Relaxed point defects in MgHg2CdSe4 (I-42m)

Each is one defect in a periodic cell, named by the atoms that it adds and removes. Nearby atoms may have rearranged, and its site needn't be the most stable one. Unless it was free, the lattice is the bulk crystal's, which may come from another functional.

One interstitial H atom (Cd6HHg12Mg6Se24, charge +1), loosely relaxed in r2SCAN+rVV10:
49
Lattice="3.0485 -9.1456 -6.0374 3.0485 9.1456 -6.0374 9.1456 -3.0485 6.0374" pbc="T T T"
Hg 6.103 -3.062 -9.195
Hg 5.92 3.264 -8.838
Hg 9.59 -0.366 -8.577
Se 4.543 -4.457 -7.537
Se 7.6 -1.594 -7.48
Se 4.509 1.545 -7.476
Cd 6.155 -5.983 -6.137
Mg 3.062 -2.99 -6.066
Mg 9.121 -3.055 -6.007
Cd 6.119 0.05 -6.007
Mg 9.115 3.06 -6.007
Cd 6.072 6.107 -6.024
Se 4.283 -7.362 -4.751
Se 7.65 -4.528 -4.554
Se 13.745 -4.492 -4.607
Se 4.544 -1.527 -4.602
Se 10.618 -1.526 -4.604
Se 7.674 1.571 -4.552
Se 4.571 4.498 -4.595
H 5.158 -8.22 -3.897
Hg 9.244 -6.065 -3.084
Hg 12.161 -3.024 -3.05
Hg 3.041 0.018 -3.051
Hg 6.105 -2.985 -3.04
Hg 9.166 0.003 -2.978
Hg 6.133 3.047 -2.967
Se 10.674 -10.644 -1.479
Se 10.698 -4.563 -1.457
Se 1.508 -1.463 -1.454
Se 4.59 1.499 -1.463
Se 10.723 1.515 -1.453
Se 7.587 4.662 -1.451
Se 7.668 -7.485 -1.411
Se 4.651 -4.543 -1.427
Se 7.567 -1.453 -1.444
Cd 9.129 -3.014 -0.008
Mg 12.177 0.007 0.003
Mg 6.103 0.059 -0.005
Cd 9.153 3.084 -0.029
Cd 9.187 -9.102 0.069
Se 7.583 -4.59 1.435
Se 4.615 -1.462 1.429
Se 10.692 -1.473 1.448
Se 7.625 1.499 1.427
Se 10.716 -7.491 1.458
Hg 9.121 -6.039 3.035
Hg 6.123 -3.05 2.996
Hg 9.177 0.021 3.026
Mg 9.081 -3.061 5.942

One interstitial Li atom (Cd12Hg24LiMg12Se48, charge +1), relaxed in r2SCAN+rVV10:
97
Lattice="-9.1456 -9.1456 -6.0374 9.1456 -9.1456 -6.0374 6.0971 -6.0971 12.0749" pbc="T T T"
Se 1.471 -16.806 -10.633
Hg -0.014 -15.235 -9.097
Se 1.568 -19.836 -7.485
Se -1.542 -16.713 -7.489
Se 1.541 -13.735 -7.536
Mg 3.042 -15.241 -6.158
Cd -0.01 -12.188 -6.068
Cd 0.007 -18.28 -6.045
Cd 6.084 -12.201 -6.044
Mg 9.126 -9.156 -6.037
Se 4.567 -19.884 -4.61
Se 1.607 -16.695 -4.559
Se 4.498 -13.803 -4.561
Se -1.59 -13.726 -4.61
Se -4.545 -10.638 -4.599
Se 1.53 -10.61 -4.608
Se 7.639 -10.65 -4.581
Se -1.57 -7.658 -4.594
Se 4.538 -7.661 -4.576
Hg -6.108 -9.15 -3.052
Hg 3.051 -18.456 -3.023
Hg 6.249 -15.253 -3.025
Hg -0.146 -15.25 -3.041
Li 3.044 -15.238 -2.954
Hg -3.082 -12.179 -3.012
Hg 9.169 -12.173 -3.027
Hg 3.064 -12.045 -3.041
Hg -0.023 -9.122 -3.014
Hg 6.124 -9.123 -3.023
Hg -3.049 -6.087 -3.045
Hg 3.042 -6.098 -3.027
Se 4.547 -16.747 -1.488
Se 1.538 -13.73 -1.497
Se -1.471 -10.732 -1.466
Se -4.598 -7.605 -1.492
Se 1.483 -7.584 -1.46
Se 4.596 -4.618 -1.456
Se 7.606 -13.657 -1.442
Se 4.632 -10.679 -1.439
Se -1.509 -4.618 -1.449
Mg 6.063 -18.261 -0.027
Cd 9.157 -15.253 0.002
Mg 0.023 -12.225 -0.027
Mg 6.108 -12.18 0.01
Cd -3.043 -9.16 -0.034
Cd 3.032 -9.136 0.008
Mg 0.004 -6.09 -0.009
Mg 6.082 -6.104 -0.011
Cd 3.038 -3.056 -0.005
Cd 3.04 -15.231 0.177
Se 4.598 -19.758 1.43
Se 7.562 -16.795 1.429
Se -1.473 -13.69 1.433
Se 1.485 -10.728 1.434
Se -1.464 -7.624 1.428
Se 1.455 -16.821 1.5
Se 10.711 -13.694 1.458
Se 4.635 -13.646 1.497
Se 7.599 -10.684 1.455
Se 4.605 -7.586 1.451
Se 1.481 -4.61 1.457
Hg 3.05 -18.314 3.037
Hg 9.142 -18.274 2.979
Hg 6.114 -15.254 3.036
Hg 12.194 -15.257 3.029
Hg -3.019 -12.224 3.023
Hg 3.03 -12.174 3.047
Hg 9.132 -12.218 2.997
Hg 0.021 -9.181 3.025
Hg 6.07 -9.157 3.011
Hg 3.041 -6.101 3.01
Hg -0.033 -15.234 3.054
Se 4.52 -16.72 4.576
Se 10.618 -16.746 4.584
Se 7.659 -13.75 4.588
Se 13.753 -13.757 4.575
Se 1.54 -13.742 4.587
Se 10.602 -10.658 4.6
Se -1.589 -10.614 4.577
Se 4.532 -10.628 4.592
Se 1.556 -7.663 4.57
Se 7.633 -7.675 4.596
Se 4.529 -4.545 4.576
Mg 3.031 -15.234 6.032
Mg 9.154 -15.233 6.03
Cd -0.028 -12.181 6.035
Cd 6.091 -12.194 6.038
Cd 12.199 -12.211 6.044
Mg 3.04 -9.14 6.037
Cd 6.076 -6.095 6.05
Mg 3.038 -3.065 6.027
Mg 9.132 -9.147 6.052
Se 1.55 -10.632 7.479
Se 7.644 -10.634 7.498
Se 4.527 -7.663 7.496
Hg 6.081 -9.15 9.062
Se 7.563 -7.596 10.628

One interstitial Na atom (Cd12Hg24Mg12NaSe48, charge +1), relaxed in r2SCAN+rVV10:
97
Lattice="-9.1456 -9.1456 -6.0374 9.1456 -9.1456 -6.0374 6.0971 -6.0971 12.0749" pbc="T T T"
Se 1.493 -16.823 -10.637
Hg -0.064 -15.273 -9.153
Se 1.454 -13.67 -7.632
Se 1.594 -19.829 -7.491
Mg 2.898 -15.106 -6.198
Cd -0.055 -12.169 -6.064
Cd 0.043 -18.259 -6.042
Cd 6.056 -12.246 -6.041
Se 4.542 -19.769 -4.588
Se 1.654 -16.739 -4.584
Se -1.541 -13.806 -4.626
Se 4.527 -13.847 -4.583
Se 1.578 -10.67 -4.632
Se -4.557 -10.641 -4.597
Se 7.619 -10.631 -4.63
Se -1.59 -7.664 -4.594
Se 4.512 -7.694 -4.554
Na 4.615 -16.814 -4.425
Hg -3.096 -12.284 -3.112
Hg 9.255 -12.076 -3.15
Hg 0.081 -9.095 -3.115
Hg 0.032 -15.266 -3.047
Hg 3.031 -12.238 -3.047
Hg 6.094 -9.173 -2.996
Hg -6.07 -9.121 -3.022
Hg -3.048 -6.098 -3.011
Hg 3.032 -6.092 -3.02
Hg 2.847 -18.516 -2.78
Hg 6.332 -15.024 -2.822
Se -1.382 -10.82 -1.629
Se 4.622 -22.884 -1.473
Se -1.481 -16.795 -1.474
Se 4.611 -16.796 -1.538
Se 1.494 -13.713 -1.466
Se 4.577 -10.735 -1.476
Se 7.599 -7.598 -1.474
Se -1.495 -4.618 -1.454
Se 4.604 -4.621 -1.461
Se 7.755 -13.511 -1.362
Se -4.603 -7.58 -1.399
Se 1.468 -7.584 -1.449
Cd -2.893 -9.324 -0.222
Mg 6.08 -18.275 -0.038
Cd 3.063 -15.266 -0.026
Cd 9.219 -15.261 0.018
Mg -6.069 -12.162 0.01
Mg 0.01 -12.23 -0.01
Mg 6.07 -12.151 0.025
Cd 3.034 -9.16 -0.022
Mg -0.045 -6.127 0.008
Mg 6.093 -6.123 -0.03
Cd 3.033 -3.06 -0.024
Se 4.572 -19.756 1.401
Se 1.481 -16.802 1.429
Se 7.562 -16.77 1.405
Se -1.504 -13.684 1.44
Se 4.604 -13.691 1.431
Se 1.467 -10.712 1.434
Se 7.57 -10.64 1.438
Se -1.579 -7.601 1.443
Se 4.597 -7.593 1.429
Se 1.488 -4.645 1.426
Se 10.769 -13.69 1.464
Hg 9.158 -18.251 2.928
Hg 9.022 -12.303 2.874
Hg 3.017 -18.304 3.004
Hg 6.073 -15.253 3.014
Hg 12.232 -15.288 3.045
Hg -0.011 -15.249 3.004
Hg -3.045 -12.175 2.987
Hg 3.031 -12.207 2.991
Hg -0.028 -9.158 2.986
Hg 6.058 -9.122 3.043
Hg 3.06 -6.105 3.013
Se 1.553 -7.681 4.547
Se 10.629 -16.756 4.565
Se 4.487 -16.722 4.558
Se 1.543 -13.755 4.564
Se 7.63 -13.779 4.585
Se 4.517 -10.651 4.564
Se -1.573 -10.63 4.575
Se 4.525 -4.535 4.583
Se 10.455 -10.809 4.672
Mg 9.154 -15.254 6.013
Mg 3.018 -15.242 6.022
Cd -0.016 -12.199 6.015
Cd 6.073 -12.199 6.027
Mg 3.033 -9.165 6.017
Cd 6.095 -6.105 6.018
Cd 12.189 -12.264 6.073
Mg 9.095 -9.134 6.068
Se 1.56 -10.659 7.477
Se 7.625 -10.649 7.497
Se 4.528 -7.673 7.459
Hg 6.073 -9.146 9.048
Se 7.575 -7.594 10.601
Mg 6.093 -6.102 12.049

One interstitial Cu atom (Cd6CuHg12Mg6Se24, charge -1), loosely relaxed in r2SCAN+rVV10:
49
Lattice="3.0485 -9.1456 -6.0374 3.0485 9.1456 -6.0374 9.1456 -3.0485 6.0374" pbc="T T T"
Hg 5.808 -3.181 -9.129
Hg 9.043 -0.118 -9.02
Se 4.706 1.337 -7.693
Se 7.572 -1.749 -7.578
Se 4.486 -4.531 -7.256
Mg 3.357 2.826 -6.273
Mg 3.104 -9.022 -6.062
Mg 9.192 -3.016 -6.067
Cd 6.238 -6.02 -5.954
Cd 6.23 -0.072 -6.045
Mg 3.04 -2.934 -5.91
Se 13.757 -4.412 -4.672
Se 4.486 4.493 -4.679
Se 4.65 -7.629 -4.596
Se 10.645 -1.492 -4.614
Se 7.709 1.56 -4.586
Se 7.724 -4.411 -4.511
Se 4.559 -1.447 -4.521
Hg 3.114 -6.09 -3.083
Hg 12.037 -3.152 -3.098
Hg 6.047 3.018 -3.117
Hg 6.005 -3.06 -2.994
Hg 9.078 -0.072 -2.979
Hg 3.007 0.055 -2.952
Hg 9.01 -6.099 -2.913
Hg 12.129 2.992 -2.931
Se 10.723 -10.663 -1.512
Se 7.556 4.603 -1.515
Se 7.507 -7.647 -1.411
Se 4.586 -4.621 -1.397
Se 10.666 -4.602 -1.387
Se 1.458 -1.463 -1.437
Se 7.529 -1.488 -1.381
Se 4.633 1.536 -1.428
Se 10.725 1.375 -1.316
Cd 9.213 -9.099 -0.005
Mg 6.139 -6.062 0.039
Cd 3.034 -3.005 0.015
Mg 6.1 0.063 0.048
Cd 9.11 3.145 -0.002
Cd 9.181 -2.951 0.058
Cu 10.774 1.17 1.191
Se 10.842 -1.37 1.402
Se 10.712 -7.541 1.509
Se 7.645 -4.587 1.481
Se 4.614 -1.458 1.457
Se 7.513 1.63 1.485
Hg 6.085 -3.058 2.99
Hg 9.11 0.141 3.059

One interstitial Cu atom (Cd12CuHg24Mg12Se48, charge +1), relaxed in r2SCAN+rVV10:
97
Lattice="-9.1456 -9.1456 -6.0374 9.1456 -9.1456 -6.0374 6.0971 -6.0971 12.0749" pbc="T T T"
Mg 0.005 -18.268 -12.043
Se 1.496 -16.797 -10.593
Hg -0.009 -15.243 -9.046
Se 1.563 -19.847 -7.477
Se -1.556 -16.708 -7.457
Se 1.55 -13.757 -7.486
Se -4.525 -13.744 -7.468
Mg 3.052 -21.326 -6.021
Mg -3.051 -15.233 -6.013
Mg 3.046 -15.222 -6.027
Cd -6.061 -12.188 -6.001
Cd -0.016 -12.207 -6.036
Cd 6.047 -12.076 -6.015
Mg -3.056 -9.133 -6.019
Mg 3.055 -9.132 -6.027
Cu 6.406 -14.87 -5.418
Se 4.544 -19.839 -4.577
Se 1.549 -16.719 -4.585
Se -1.573 -13.745 -4.561
Se -4.521 -10.618 -4.551
Se 1.559 -10.635 -4.596
Se 7.667 -10.609 -4.56
Se -1.551 -7.662 -4.576
Se 4.537 -7.642 -4.578
Se 4.49 -13.704 -4.542
Hg -3.066 -6.121 -3.06
Hg 2.977 -18.336 -3.041
Hg -0.042 -15.269 -3.021
Hg -3.055 -12.199 -2.988
Hg 9.184 -12.177 -3.047
Hg -0.009 -9.161 -3.017
Hg -6.094 -9.145 -2.997
Hg 6.126 -9.076 -3.019
Hg 3.082 -6.08 -2.992
Hg 6.064 -15.25 -2.77
Hg 2.904 -12 -2.79
Se 1.532 -7.623 -1.482
Se 4.619 -22.888 -1.421
Se 4.534 -16.851 -1.406
Se -4.591 -13.68 -1.403
Se 1.458 -13.718 -1.418
Se 7.627 -13.634 -1.418
Se -1.474 -10.715 -1.443
Se 4.673 -10.658 -1.407
Se -4.595 -7.574 -1.425
Se -1.54 -4.664 -1.359
Cd 3.053 -21.321 0.017
Mg 6.097 -18.281 0.039
Mg -0.016 -12.206 0.03
Cd -3.013 -9.144 0.014
Cd 3.078 -9.122 0.035
Cd 9.139 -9.149 0.012
Mg 0.094 -6.146 -0.01
Cd 3.029 -15.24 0.072
Cd 9.15 -15.225 0.054
Mg 6.107 -12.194 0.054
Se 1.495 -10.704 1.45
Se 4.607 -19.771 1.478
Se 1.468 -16.811 1.504
Se 7.573 -16.784 1.484
Se -1.481 -13.702 1.487
Se 4.607 -13.676 1.489
Se 10.714 -13.653 1.486
Se 7.587 -10.695 1.491
Se -1.437 -7.586 1.476
Se 4.639 -7.584 1.491
Se 1.513 -4.609 1.453
Hg 3.059 -18.284 3.044
Hg 9.126 -18.31 3.023
Hg 12.212 -15.198 3.038
Hg -3.067 -12.221 3.005
Hg 3.041 -12.195 3.047
Hg 3.106 -6.053 3.015
Hg -0.006 -15.252 3.062
Hg 6.091 -15.232 3.07
Hg 9.141 -12.183 3.056
Hg 6.113 -9.149 3.069
Hg 0.153 -9.276 3.213
Se 4.527 -16.72 4.614
Se 10.609 -16.698 4.551
Se 1.55 -13.745 4.606
Se 7.652 -13.738 4.618
Se -1.599 -10.652 4.607
Se 4.521 -10.625 4.606
Se 10.608 -10.624 4.634
Se 7.658 -7.66 4.634
Se 1.603 -7.599 4.62
Se -1.555 -16.729 4.652
Cd 6.083 -12.18 6.049
Cd -0.011 -12.193 6.057
Mg 3.055 -9.136 6.066
Mg 9.122 -9.149 6.098
Cd 6.094 -6.117 6.087
Se 1.557 -10.628 7.495
Se 7.629 -10.646 7.547
Se 4.529 -7.67 7.547
Hg 6.153 -9.078 9.078

One interstitial Cu atom (Cd12CuHg24Mg12Se48, charge +2, atomic moments summing to 0.8 μB), relaxed in r2SCAN+rVV10:
97
Lattice="-9.1456 -9.1456 -6.0374 9.1456 -9.1456 -6.0374 6.0971 -6.0971 12.0749" pbc="T T T"
Mg 0.006 -18.264 -12.047
Se 1.499 -16.754 -10.602
Hg -0.052 -15.232 -9.049
Se 1.534 -13.753 -7.506
Se -4.532 -13.746 -7.489
Se 1.566 -19.832 -7.444
Cd -0.043 -12.211 -6.064
Mg 2.965 -15.245 -6.032
Cu 6.094 -15.239 -6.034
Cd -6.07 -12.194 -6.021
Cd 6.097 -12.074 -6.033
Se 4.516 -19.871 -4.551
Se 1.53 -16.74 -4.565
Se -1.573 -13.77 -4.589
Se 4.578 -13.79 -4.628
Se 1.555 -10.653 -4.635
Se -4.499 -10.629 -4.565
Se 7.68 -10.607 -4.554
Se -1.525 -7.698 -4.592
Se 4.528 -7.655 -4.595
Hg -3.046 -6.109 -3.192
Hg -6.187 -9.247 -3.103
Hg 2.986 -18.321 -3.022
Hg -0.055 -15.268 -3.013
Hg -3.052 -12.251 -3.012
Hg 9.193 -12.161 -3.03
Hg 0.042 -9.182 -3.006
Hg 6.089 -9.103 -3.026
Hg 3.084 -6.1 -3.006
Hg 2.944 -12.092 -2.939
Hg 6.097 -15.239 -2.845
Se 4.563 -16.833 -1.457
Se 1.489 -13.73 -1.475
Se 7.625 -13.645 -1.451
Se -1.472 -10.74 -1.48
Se 4.642 -10.722 -1.476
Se 1.511 -7.604 -1.47
Se 4.612 -22.899 -1.435
Se 7.57 -7.583 -1.448
Se -4.565 -7.549 -1.404
Se -1.535 -4.649 -1.405
Mg 6.083 -18.281 0.011
Cd 3.035 -15.261 0.029
Cd 9.136 -15.243 0.021
Mg -0.005 -12.236 -0.021
Mg 6.091 -12.209 0.017
Cd -3.05 -9.271 0.001
Cd 3.075 -9.156 -0.021
Cd 9.107 -9.137 0.023
Mg 0.085 -6.1 0
Mg 6.082 -6.1 -0.001
Se 4.597 -19.775 1.446
Se -1.488 -13.707 1.449
Se 1.488 -10.723 1.404
Se 4.618 -7.607 1.447
Se -1.534 -7.547 1.405
Se 1.464 -16.822 1.461
Se 7.562 -16.791 1.456
Se 4.591 -13.686 1.45
Se 10.694 -13.677 1.457
Se 7.568 -10.718 1.459
Se 1.513 -4.596 1.472
Hg 3.046 -18.292 3.015
Hg 9.098 -18.268 3.034
Hg -0.009 -15.262 3.016
Hg 6.072 -15.232 3.025
Hg 12.188 -15.198 3.028
Hg -3.053 -12.246 3.004
Hg 3.04 -12.203 3.02
Hg 9.128 -12.195 3.021
Hg 6.097 -9.156 3.022
Hg 3.098 -6.098 2.996
Hg 0.097 -9.264 3.08
Se 4.515 -16.725 4.576
Se 10.614 -16.709 4.561
Se 1.539 -13.752 4.574
Se 7.643 -13.754 4.577
Se -1.604 -10.625 4.558
Se 4.509 -10.629 4.574
Se 10.601 -10.646 4.597
Se 7.637 -7.678 4.602
Se 1.544 -7.622 4.551
Se 4.531 -4.55 4.603
Mg 3.039 -15.231 6.018
Mg 9.139 -15.225 6.024
Cd -0.007 -12.172 6.005
Cd 6.076 -12.193 6.004
Cd 12.184 -12.188 6.034
Mg 3.02 -9.143 6.01
Mg 9.119 -9.162 6.056
Cd 6.08 -6.122 6.051
Mg 3.052 -3.064 6.052
Se 7.633 -10.674 7.515
Se 1.521 -10.601 7.49
Se 4.485 -7.665 7.508
Hg 6.187 -9.034 8.977
Se 7.582 -7.583 10.667

One interstitial C atom (CCd6Hg12Mg6Se24, charge +2), loosely relaxed in r2SCAN+rVV10:
49
Lattice="3.0485 -9.1456 -6.0374 3.0485 9.1456 -6.0374 9.1456 -3.0485 6.0374" pbc="T T T"
Mg 6.079 0.034 -12.03
Hg 9.131 -0.025 -9.007
Hg 6.203 2.931 -9.01
Hg 6.032 -2.994 -8.949
Se 4.454 -4.536 -7.532
Se 4.631 1.473 -7.489
Se 7.74 -1.605 -7.442
Cd 6.015 -6.065 -6.058
Mg 9.216 -3.061 -5.978
Cd 6.199 -0.062 -6.047
Cd 12.118 0.014 -6.002
Mg 9.122 3.035 -6.028
Mg 4.07 3.191 -5.753
Se 4.421 -1.536 -4.734
Se 4.589 -7.69 -4.595
Se 7.603 -4.518 -4.642
Se 7.642 1.561 -4.567
Se 13.774 -4.45 -4.467
Se 10.594 -1.501 -4.497
Se 4.935 4.946 -4.288
Hg 5.883 -3.142 -3.213
Hg 8.91 -0.121 -2.962
Hg 9.062 6.179 -3.003
Hg 8.983 -5.953 -2.928
Hg 12.056 -3.02 -2.94
Hg 3.281 -0.087 -2.932
Hg 6.34 3.13 -2.914
Se 7.237 -1.533 -1.549
Se 1.488 -1.395 -1.469
Se 4.579 1.652 -1.542
Se 10.658 -10.709 -1.398
Se 7.557 -7.576 -1.428
Se 4.583 -4.607 -1.435
Se 10.571 -4.527 -1.367
Se 7.764 4.623 -1.31
Se 10.553 1.072 -1.163
Mg 12.064 -6.134 -0.06
Cd 8.772 -3.044 -0.102
Cd 3.22 -2.832 -0.06
Mg 6.048 0.15 -0.068
Cd 9.219 3.078 0.225
C 11.129 0.034 0.253
Se 10.399 -1.327 1.227
Se 10.747 -7.695 1.484
Se 4.7 -1.329 1.476
Se 7.444 1.638 1.457
Se 7.49 -4.647 1.556
Hg 9.464 -5.868 2.733
Hg 8.759 0.204 3.144

One interstitial C atom (CCd6Hg12Mg6Se24, charge +4), loosely relaxed in r2SCAN+rVV10:
49
Lattice="3.0485 -9.1456 -6.0374 3.0485 9.1456 -6.0374 9.1456 -3.0485 6.0374" pbc="T T T"
Hg 6.202 -2.992 -9.186
Hg 8.997 -0.079 -9.146
Hg 6.254 2.996 -8.841
Se 4.718 -4.403 -7.453
Se 7.632 -1.57 -7.474
Se 4.559 1.569 -7.453
Mg 9.151 -3.01 -6.073
Cd 6.105 -0.021 -6.059
Mg 9.132 2.949 -6.091
Cd 6.071 6.044 -6.085
Cd 6.074 -6.161 -6.032
Cd 12.216 -0.019 -6.024
Mg 3.17 3.059 -6.009
Se 4.492 -7.623 -4.588
Se 7.79 -4.653 -4.643
Se 10.706 -1.643 -4.604
Se 4.431 -1.502 -4.621
Se 7.557 1.613 -4.617
Se 4.595 4.523 -4.577
Se 13.792 -4.454 -4.521
Hg 5.839 -3.379 -3.549
Hg 9.19 0.042 -3.453
Hg 12.253 -2.986 -2.961
Hg 6.17 3.135 -2.983
Hg 8.823 -5.866 -2.583
Hg 3.28 -0.384 -2.56
Se 10.644 -10.759 -1.476
Se 7.522 -7.746 -1.472
Se 10.774 -4.624 -1.458
Se 4.753 -4.51 -1.454
Se 4.604 1.549 -1.521
Se 7.594 4.715 -1.506
Se 1.319 -1.601 -1.437
Se 7.977 -1.112 -1.139
Se 10.301 1.176 -1.144
Mg 12.162 -12.148 0.011
Mg 12.168 -6.19 -0.007
Cd 9.09 -3.29 0.021
C 9.142 0.03 0.023
Mg 5.974 0.093 0.029
Cd 9.163 3.363 0.006
Se 10.283 -1.141 1.183
Se 8.011 1.202 1.191
Se 4.518 -1.456 1.358
Se 10.814 -7.75 1.488
Se 7.438 -4.663 1.487
Hg 9.421 -5.902 2.534
Hg 5.999 -2.897 2.923
Hg 9.214 0.061 3.521

One interstitial C atom (CCd6Hg12Mg6Se24), loosely relaxed in r2SCAN+rVV10:
49
Lattice="3.0485 -9.1456 -6.0374 3.0485 9.1456 -6.0374 9.1456 -3.0485 6.0374" pbc="T T T"
Mg 6.134 0.047 -11.971
Hg 5.989 -3.037 -9.101
Hg 9.473 -0.544 -8.967
Se 4.451 -4.548 -7.501
Se 7.58 -1.557 -7.496
Se 4.509 1.71 -7.537
Cd 6.395 -5.833 -6.344
Cd 6.079 5.946 -6.188
Cd 6.047 0.141 -6.099
Mg 9.159 -2.964 -6.032
Se 4.592 -1.556 -4.656
C 4.024 -7.699 -4.62
Se 13.678 -4.488 -4.576
Se 7.702 -4.413 -4.554
Se 10.67 -1.546 -4.563
Se 7.686 1.593 -4.64
Se 4.476 4.563 -4.586
Se 5.676 -7.275 -4.066
Hg 2.67 -6.306 -3.766
Hg 2.997 -0.088 -3.15
Hg 9.112 -0.025 -3.063
Hg 6.118 3.062 -3.118
Hg 9.034 -6.136 -2.983
Hg 9.241 5.996 -2.972
Hg 5.945 -3.125 -2.899
Hg 12.184 -3.027 -2.877
Hg 12.014 3.18 -2.806
Se 4.382 -4.805 -1.69
Se 4.607 1.454 -1.601
Se 10.628 -4.614 -1.47
Se 7.523 -1.476 -1.506
Se 7.522 4.636 -1.471
Se 10.681 -10.71 -1.405
Se 7.534 -7.662 -1.419
Se 1.498 -1.425 -1.406
Se 10.566 1.501 -1.405
Mg 6 -6.028 -0.141
Cd 9.154 -9.097 0.044
Mg 12.15 -6.05 0.004
Cd 9.076 -3.021 -0.033
Mg 6.053 0.034 -0.039
Mg 12.129 0.033 -0.006
Cd 9.033 3.094 0.055
Se 4.736 -1.724 1.287
Se 7.552 -4.646 1.385
Se 10.651 -1.482 1.426
Se 10.471 -7.307 1.464
Se 7.503 1.481 1.478
Hg 9.065 -0.062 2.995

One interstitial C atom (CCd6Hg12Mg6Se24, charge -2), loosely relaxed in r2SCAN+rVV10:
49
Lattice="3.0485 -9.1456 -6.0374 3.0485 9.1456 -6.0374 9.1456 -3.0485 6.0374" pbc="T T T"
Hg 6.045 -2.957 -9.121
Hg 5.497 1.475 -8.824
Se 4.536 -4.452 -7.579
Se 7.65 -1.444 -7.55
Se 4.022 1.091 -6.879
Cd 6.382 -5.879 -6.318
Mg 9.242 -2.851 -6.08
Mg 3.02 -3.185 -5.871
Cd 6.158 -0.111 -5.771
Se 2.356 -5.391 -4.651
Se 13.71 -4.44 -4.667
C 3.352 -7.197 -4.647
Se 7.778 -4.322 -4.605
Se 10.709 -1.423 -4.551
Se 7.795 1.546 -4.584
Se 4.529 4.642 -4.622
Se 4.526 -1.677 -4.424
Se 5.203 -6.852 -4.191
Hg 6.148 3.08 -3.215
Hg 8.969 6.029 -3.248
Hg 6.119 -9.072 -3.129
Hg 9.053 -6.144 -3.103
Hg 11.849 -3.343 -3.097
Hg 2.889 -0.098 -2.961
Hg 5.963 -3.32 -2.842
Hg 9.285 0.087 -2.766
Se 10.461 -10.692 -1.652
Se 10.965 1.72 -1.654
Se 4.671 1.491 -1.646
Se 4.288 -4.744 -1.48
Se 7.565 -1.498 -1.522
Se 7.522 4.645 -1.483
Se 7.622 -7.559 -1.374
Se 1.232 -1.328 -1.375
Se 10.587 -4.78 -1.334
Cd 2.952 -2.912 -0.181
Cd 9.251 3.072 -0.189
Mg 6.021 -5.958 -0.095
Mg 6.131 0.072 -0.083
Mg 12.06 -11.82 0
Cd 9.065 -3.021 0.045
Mg 12.057 0.172 0.036
Cd 9.311 -8.998 0.053
Se 4.551 -1.392 1.311
Se 7.629 1.581 1.345
Se 7.514 -4.608 1.437
Se 10.631 -1.423 1.485
Hg 9.946 -6.014 2.091
Hg 9.043 0.007 3.047

One interstitial C atom (CCd6Hg12Mg6Se24, charge -1, atomic moments summing to 0.5 μB), loosely relaxed in r2SCAN+rVV10:
49
Lattice="3.0485 -9.1456 -6.0374 3.0485 9.1456 -6.0374 9.1456 -3.0485 6.0374" pbc="T T T"
Hg 9.365 -0.37 -9.109
Hg 6.018 -3.068 -9.035
Se 4.644 1.781 -7.557
Se 7.64 -1.564 -7.515
Se 4.52 -4.596 -7.406
Cd 6.072 5.918 -6.186
Cd 6.388 -6.004 -6.139
Mg 9.226 -2.96 -6.066
Cd 6.064 0.116 -6.133
Mg 15.134 -3.068 -5.905
Se 7.719 1.571 -4.66
C 3.736 -7.757 -4.606
Se 13.614 -4.631 -4.557
Se 7.761 -4.357 -4.567
Se 4.63 -1.549 -4.621
Se 10.748 -1.543 -4.595
Se 4.468 4.533 -4.581
Hg 2.57 -6.089 -4.188
Se 5.435 -7.27 -4.035
Hg 3.03 -0.092 -3.102
Hg 9.133 -0.077 -3.117
Hg 6.126 3.03 -3.147
Hg 9.051 -6.056 -2.983
Hg 9.17 6.046 -3.006
Hg 5.987 -3.171 -2.87
Hg 12.349 -2.94 -2.873
Hg 11.932 3.239 -2.668
Se 4.373 -4.805 -1.695
Se 4.665 1.435 -1.576
Se 10.729 -4.549 -1.523
Se 7.593 -1.515 -1.493
Se 7.545 4.579 -1.479
Se 10.619 -10.721 -1.423
Se 7.577 -7.598 -1.444
Se 10.572 1.422 -1.383
Se 1.485 -1.4 -1.349
Mg 6.023 -6.019 -0.159
Cd 9.15 -9.015 0.012
Mg 12.198 -5.999 -0.018
Cd 9.14 -3.081 -0.001
Mg 12.174 -0.059 -0.003
Mg 6.097 -0.032 -0.044
Cd 8.979 2.975 0.064
Se 4.688 -1.711 1.271
Se 10.363 -7.062 1.403
Se 7.54 -4.635 1.415
Se 10.662 -1.499 1.475
Se 7.478 1.413 1.536
Hg 9.108 -0.045 3.092

One interstitial C atom (CCd6Hg12Mg6Se24, charge +1, atomic moments summing to 0.6 μB), relaxed in r2SCAN+rVV10:
49
Lattice="3.0485 -9.1456 -6.0374 3.0485 9.1456 -6.0374 9.1456 -3.0485 6.0374" pbc="T T T"
Hg 5.759 2.829 -9.308
Hg 5.993 -3.044 -9.231
Hg 9.493 -0.618 -8.728
Se 4.444 -4.494 -7.58
Se 7.523 -1.653 -7.454
Se 4.428 1.526 -7.465
Cd 6.494 -5.621 -6.506
Cd 6.057 6.037 -6.135
Mg 9.17 -2.994 -5.991
Cd 6.077 0.065 -6.019
C 3.935 -7.615 -4.589
Se 13.671 -4.468 -4.626
Se 4.523 -1.539 -4.607
Se 10.667 -1.513 -4.581
Se 7.694 1.559 -4.614
Se 4.519 4.53 -4.602
Se 7.686 -4.428 -4.519
Se 5.633 -7.362 -4.32
Hg 9.108 -6.178 -3.057
Hg 2.941 -0.05 -3.089
Hg 6.149 3.032 -3.091
Hg 12.082 -3.115 -2.975
Hg 9.12 -0.048 -3.011
Hg 9.226 5.99 -3.042
Hg 5.915 -3.087 -2.937
Hg 12.139 3.136 -2.898
Se 4.412 -4.751 -1.598
Se 4.589 1.483 -1.576
Se 10.624 -10.655 -1.473
Se 7.521 -7.629 -1.476
Se 10.596 -4.649 -1.457
Se 7.496 -1.487 -1.495
Se 10.636 1.509 -1.462
Se 7.526 4.658 -1.488
Se 1.442 -1.386 -1.37
Mg 6.006 -6.059 -0.092
Cd 9.147 -9.05 0.028
Mg 12.174 -6.052 -0.014
Cd 9.066 -3.021 -0.043
Mg 12.136 0.045 -0.014
Mg 6.066 0.06 -0.043
Cd 9.081 3.093 -0.04
Mg 12.118 -12.05 0.056
Se 4.672 -1.6 1.347
Se 7.58 -4.668 1.385
Se 10.66 -1.489 1.397
Se 7.569 1.489 1.417
Se 10.632 -7.447 1.474
Hg 9.098 -0.073 2.964
